Relaxed structures from a DFT study of the aqueous equilibrium C5H6N⁺ ⇌ C5H5N + H⁺; ligand, in any protonation state: pyridine

They can include metastable forms and fragments. Learned potentials proposed many of the starting structures.

A dissolved species (5 C, 6 H and 1 N atoms, charge +1, singlet), relaxed in B3LYP-D4 in a continuum of water:
12
pbc="F F F"
C -0.573 -1.247 -0.054
C 0.523 -1.042 0.77
C 1.104 0.23 0.821
C 0.577 1.272 0.049
C -0.52 1.019 -0.76
N -1.052 -0.219 -0.783
H -1.089 -2.202 -0.158
H 0.913 -1.871 1.361
H 1.968 0.41 1.464
H 1.009 2.272 0.07
H -0.998 1.766 -1.394
H -1.862 -0.389 -1.385

A dissolved species with 12 outer waters (5 C, 30 H, 1 N and 12 O atoms, charge +1, singlet), relaxed in B3LYP-D4 in a continuum of water:
48
pbc="F F F"
C 3.57 -0.353 0.462
C 4.668 -0.866 1.138
C 4.772 -0.654 2.517
C 3.782 0.071 3.188
C 2.706 0.563 2.464
N 2.636 0.338 1.139
H 3.405 -0.474 -0.608
H 5.425 -1.425 0.588
H 5.626 -1.053 3.068
H 3.837 0.253 4.262
H 1.887 1.133 2.903
H 1.797 0.69 0.621
O -1.59 1.905 -1.882
H -1.593 1.063 -2.401
H -1.465 2.617 -2.527
O -1.437 -0.689 1.33
H -1.973 -0.035 1.839
H -2.042 -0.986 0.604
O -3.206 -1.175 -0.724
H -3.582 -0.275 -0.593
H -2.657 -1.084 -1.535
O -3.095 1.272 2.347
H -2.633 2.069 2.646
H -3.39 1.474 1.424
O 0.975 -1.038 -1.903
H 1.181 -1.84 -1.358
H 0.798 -0.329 -1.24
O -3.819 1.523 -0.274
H -3.085 1.806 -0.866
H -4.628 1.994 -0.581
O 1.575 -3.179 -0.3
H 2.538 -3.243 -0.206
H 1.248 -2.909 0.596
O -1.518 -0.652 -2.893
H -0.597 -0.919 -2.636
H -1.639 -0.934 -3.812
O 0.255 0.92 -0.058
H -0.378 0.359 0.462
H -0.304 1.439 -0.679
O -6.163 2.782 -1.046
H -6.444 2.55 -1.946
H -6.102 3.75 -1.055
O 3.26 -0.351 -3.299
H 3.45 0.57 -3.066
H 2.445 -0.573 -2.787
O 0.533 -2.413 2.111
H 1.159 -1.922 2.664
H -0.187 -1.77 1.901

A dissolved species with 12 outer waters (5 C, 30 H, 1 N and 12 O atoms, charge +1, singlet), relaxed in B3LYP-D4 in a continuum of water:
48
pbc="F F F"
C 2.855 -2.025 0.319
C 3.556 -2.824 1.212
C 4.102 -2.235 2.357
C 3.937 -0.864 2.583
C 3.225 -0.114 1.658
N 2.714 -0.711 0.567
H 2.391 -2.397 -0.595
H 3.668 -3.889 1.009
H 4.656 -2.845 3.075
H 4.351 -0.379 3.467
H 3.043 0.956 1.756
H 2.153 -0.139 -0.124
O 2.639 -0.737 -3.278
H 2.196 -0.155 -2.618
H 3.54 -0.856 -2.941
O 1.169 0.504 -1.296
H 0.723 1.334 -1.001
H 0.461 -0.192 -1.27
O -0.314 2.544 -0.255
H -0.179 3.501 -0.323
H -1.256 2.373 -0.525
O 1.007 -2.944 -2.949
H 1.511 -3.677 -2.564
H 1.667 -2.221 -3.089
O -2.841 1.864 -0.923
H -3.343 2.551 -1.421
H -3.338 1.717 -0.077
O -0.432 -1.5 1.555
H 0.304 -2.062 1.84
H -0.462 -1.595 0.571
O -0.579 -1.558 -1.176
H -1.429 -1.285 -1.602
H -0.102 -2.15 -1.806
O -4.152 1.407 1.425
H -3.516 1.551 2.173
H -4.406 0.473 1.488
O -0.024 1.172 2.17
H -0.132 0.222 1.923
H -0.078 1.668 1.323
O -2.858 -0.525 -2.254
H -3.684 -0.975 -2.021
H -2.897 0.347 -1.783
O -2.329 1.921 3.381
H -2.433 1.397 4.19
H -1.463 1.626 2.988
O -4.167 3.778 -2.415
H -4.963 3.418 -2.838
H -4.491 4.526 -1.887

A dissolved species with 12 outer waters (5 C, 30 H, 1 N and 12 O atoms, charge +1, singlet), relaxed in B3LYP-D4 in a continuum of water:
48
pbc="F F F"
C 2.483 -0.226 2.062
C 3.661 -0.901 2.349
C 4.48 -0.423 3.376
C 4.103 0.717 4.094
C 2.914 1.353 3.765
N 2.149 0.867 2.771
H 1.785 -0.528 1.281
H 3.929 -1.787 1.773
H 5.413 -0.938 3.618
H 4.721 1.112 4.901
H 2.544 2.245 4.272
H 1.24 1.358 2.522
O 1.432 -3.12 0.074
H 0.865 -2.311 -0.016
H 2.27 -2.806 0.447
O -0.185 2.001 2.002
H -0.807 1.239 2.084
H -0.031 2.056 1.032
O -3.899 0.643 0.412
H -3.437 1.223 -0.246
H -4.502 1.232 0.891
O 0.105 1.674 -0.744
H 0.096 0.683 -0.661
H 0.862 1.896 -1.306
O -2.518 2.092 -1.441
H -1.555 2.036 -1.234
H -2.732 3.049 -1.541
O -0.215 -0.973 -0.27
H -0.768 -0.824 0.532
H -0.848 -1.301 -0.966
O -0.294 -3.285 -3.952
H 0.448 -3.649 -3.405
H 0.13 -2.674 -4.573
O 1.663 -4.338 -2.354
H 1.63 -3.88 -1.474
H 2.558 -4.18 -2.69
O -1.898 -1.89 -2.17
H -1.349 -2.369 -2.835
H -2.31 -1.138 -2.656
O -1.805 -0.237 1.875
H -2.078 -0.817 2.6
H -2.638 0.049 1.414
O -3.228 4.746 -1.731
H -2.838 5.161 -2.517
H -2.937 5.304 -0.993
O -3.091 0.295 -3.402
H -2.882 1.014 -2.753
H -2.639 0.553 -4.219

A dissolved species (5 C, 5 H and 1 N atoms, singlet), relaxed in B3LYP-D4 in a continuum of water:
11
pbc="F F F"
C -0.866 0.334 1.138
C 0.259 -0.495 1.168
C 0.967 -0.702 -0.019
C 0.522 -0.071 -1.183
C -0.614 0.74 -1.109
N -1.3 0.943 0.025
H -1.442 0.514 2.052
H 0.568 -0.966 2.103
H 1.852 -1.344 -0.036
H 1.042 -0.201 -2.134
H -0.987 1.248 -2.006

A dissolved species with 12 outer waters (5 C, 29 H, 1 N and 12 O atoms, singlet), relaxed in B3LYP-D4 in a continuum of water:
47
pbc="F F F"
C 2.465 -1.662 -0.029
C 3.449 -1.844 0.945
C 4.665 -1.171 0.8
C 4.854 -0.35 -0.315
C 3.815 -0.233 -1.24
N 2.647 -0.874 -1.098
H 1.495 -2.16 0.052
H 3.259 -2.499 1.797
H 5.455 -1.286 1.546
H 5.788 0.193 -0.469
H 3.919 0.403 -2.125
O -2.483 -3.165 0.094
H -1.933 -2.373 -0.131
H -2.353 -3.783 -0.641
O -4.969 -2.005 0.331
H -4.127 -2.511 0.207
H -5.539 -2.279 -0.402
O -3.782 2.33 -1.997
H -3.549 1.962 -2.863
H -3.792 1.553 -1.381
O 0.77 2.53 -1.611
H 0.609 1.641 -1.999
H -0.111 2.843 -1.286
O -1.616 3.458 -0.615
H -2.355 3.131 -1.178
H -1.759 2.997 0.245
O 0.482 -0.11 -2.479
H 1.334 -0.462 -2.059
H 0.454 -0.451 -3.385
O -2.155 1.972 1.7
H -1.35 1.41 1.788
H -2.785 1.407 1.202
O -1.159 -0.833 -0.405
H -0.644 -0.439 0.344
H -0.64 -0.627 -1.218
O 2.061 2.077 0.738
H 2.914 1.656 0.554
H 1.656 2.25 -0.153
O 0.121 0.387 1.671
H 0.466 -0.193 2.388
H 0.879 0.951 1.377
O -3.584 0.37 -0.126
H -2.711 -0.065 -0.304
H -4.198 -0.384 0.031
O 1.051 -1.319 3.643
H 0.989 -0.954 4.54
H 1.998 -1.49 3.515

A dissolved species with 12 outer waters (5 C, 29 H, 1 N and 12 O atoms, singlet), relaxed in B3LYP-D4 in a continuum of water:
47
pbc="F F F"
C -0.827 -3.179 -1.283
C 0.113 -3.994 -0.649
C 1.471 -3.737 -0.862
C 1.835 -2.683 -1.704
C 0.824 -1.925 -2.297
N -0.478 -2.167 -2.089
H -1.899 -3.337 -1.13
H -0.217 -4.806 0.002
H 2.234 -4.35 -0.377
H 2.882 -2.446 -1.899
H 1.066 -1.086 -2.955
O -2.598 1.786 1.955
H -1.865 1.471 2.536
H -2.153 2.446 1.379
O -0.274 0.924 3.282
H 0.18 1.779 3.081
H -0.015 0.33 2.547
O -0.945 3.407 0.369
H -1.161 4.192 -0.156
H -0.619 2.726 -0.274
O 2.94 0.359 0.425
H 2.031 0.094 0.653
H 2.878 0.639 -0.519
O -2.524 -0.488 0.431
H -2.549 -0.262 -0.526
H -2.667 0.358 0.928
O 3.367 2.717 1.75
H 3.244 1.865 1.256
H 3.742 3.332 1.102
O -3.872 -2.782 1.126
H -3.198 -3.344 1.537
H -3.392 -1.954 0.886
O -2.118 -0.054 -2.283
H -1.577 -0.903 -2.37
H -2.68 0.011 -3.068
O 2.519 1.241 -2.188
H 2.864 2.137 -2.316
H 1.565 1.361 -1.963
O -0.03 1.368 -1.189
H 0.135 0.697 -0.493
H -0.782 0.99 -1.703
O 0.142 -0.593 0.922
H 0.472 -1.5 0.828
H -0.836 -0.656 0.751
O 0.804 3.361 2.56
H 1.718 3.184 2.233
H 0.251 3.47 1.754

A dissolved species with 12 outer waters (5 C, 29 H, 1 N and 12 O atoms, singlet), relaxed in B3LYP-D4 in a continuum of water:
47
pbc="F F F"
C 2.345 -2.511 0.834
C 2.411 -3.884 0.594
C 1.696 -4.409 -0.487
C 0.944 -3.541 -1.284
C 0.935 -2.184 -0.965
N 1.62 -1.678 0.073
H 2.888 -2.061 1.671
H 3.011 -4.525 1.242
H 1.725 -5.479 -0.705
H 0.37 -3.906 -2.138
H 0.354 -1.471 -1.557
O -2.581 5.701 -1.701
H -2.185 4.932 -1.223
H -3.462 5.397 -1.967
O 4.185 1.484 -1.688
H 4.446 2.419 -1.673
H 4.099 1.272 -2.631
O -0.556 -0.701 1.865
H 0.292 -0.8 1.392
H -1.187 -0.426 1.151
O -0.473 1.383 -1.709
H -0.329 1.281 -2.661
H 0.415 1.259 -1.278
O -2.27 -0.048 -0.171
H -1.665 0.371 -0.825
H -2.426 -0.974 -0.474
O -2.912 2.163 1.459
H -2.192 2.071 2.128
H -2.852 1.334 0.939
O 0.9 3.165 1.262
H 0.142 3.45 0.706
H 1.286 2.41 0.76
O -1.394 3.621 -0.349
H -1.114 2.893 -0.951
H -2.007 3.178 0.289
O -0.672 1.8 3.112
H -0.565 0.878 2.785
H -0.064 2.32 2.534
O 1.814 1.06 -0.303
H 1.8 0.092 -0.066
H 2.652 1.208 -0.798
O -2.586 -2.744 -0.718
H -2.106 -3.059 0.087
H -2.028 -3.023 -1.46
O -1.273 -3.384 1.63
H -0.979 -2.461 1.818
H -0.454 -3.871 1.449
